Relaxed point defects in BiNb2O6 (Pnma)

Each is one defect in a periodic cell, named by the atoms that it adds and removes. Nearby atoms may have rearranged, and its site needn't be the most stable one. Unless it was free, the lattice is the bulk crystal's, which may come from another functional.

One O vacancy (Bi8Nb16O47, net moment 0.7 μB), relaxed in r2SCAN:
71
Lattice="0 7.685 -5.3784 0 15.3701 0 11.3414 0 0" pbc="T T T"
Nb 1.63 11.568 -5.278
Nb 1.576 19.186 -5.261
Nb 1.569 15.382 -5.223
Bi 5.091 21.328 -5.178
O 9.739 21.148 -5.06
Nb 1.396 7.707 -5.003
O 9.703 13.398 -4.994
Bi 5.267 13.535 -4.992
O 8.014 8.176 -4.707
O 8.054 11.07 -4.68
O 7.995 15.758 -4.616
O 8.083 18.847 -4.623
O 1.436 21.119 -4.561
O 1.373 13.428 -4.482
O 11.106 11.302 -4.228
O 11.128 18.846 -4.182
O 11.061 15.597 -4.054
O 5.463 7.926 -3.919
O 5.417 11.25 -3.922
O 5.344 15.611 -3.933
O 5.412 18.935 -3.884
O 2.714 8.107 -3.502
O 2.524 11.106 -3.483
O 7.018 13.444 -3.52
O 7.053 5.787 -3.443
O 2.473 18.815 -3.408
O 2.382 15.763 -3.342
Bi 11 5.983 -3.163
Bi 11.067 9.155 -3.209
Nb 7.364 7.685 -3.025
O 4.099 13.44 -2.989
Bi 10.984 13.462 -3.033
O 4.121 5.769 -2.928
Nb 7.283 19.312 -2.923
Nb 7.285 11.587 -2.826
Nb 7.361 15.348 -2.8
Nb 4.059 3.829 -2.527
Nb 4.02 11.472 -2.512
Nb 4.088 7.725 -2.423
O 7.275 9.624 -2.372
Nb 3.968 15.441 -2.426
Bi 0.424 17.273 -2.385
O 7.279 17.279 -2.351
O 8.929 11.907 -1.973
O 8.915 14.906 -1.99
O 8.853 4.293 -1.921
O 8.848 7.267 -1.87
O 4.314 17.294 -1.852
O 4.381 9.623 -1.802
O 5.961 4.068 -1.402
O 5.989 7.484 -1.373
O 5.983 11.839 -1.446
O 5.948 15.08 -1.415
O 0.314 4.123 -1.262
O 0.266 15.163 -1.328
O 0.244 11.853 -1.192
O 0.191 7.344 -1.103
O 9.998 1.977 -0.973
O 3.277 4.331 -0.735
O 3.238 7.241 -0.664
O 3.261 11.95 -0.747
O 3.384 14.862 -0.711
O 9.794 9.567 -0.545
O 1.675 1.983 -0.395
Bi 6.155 2.014 -0.304
Bi 6.155 9.481 -0.298
Nb 9.685 3.779 -0.215
Nb 9.681 7.692 -0.163
O 1.673 9.579 -0.173
Nb 9.78 11.428 -0.192
Nb 9.974 15.401 -0.09
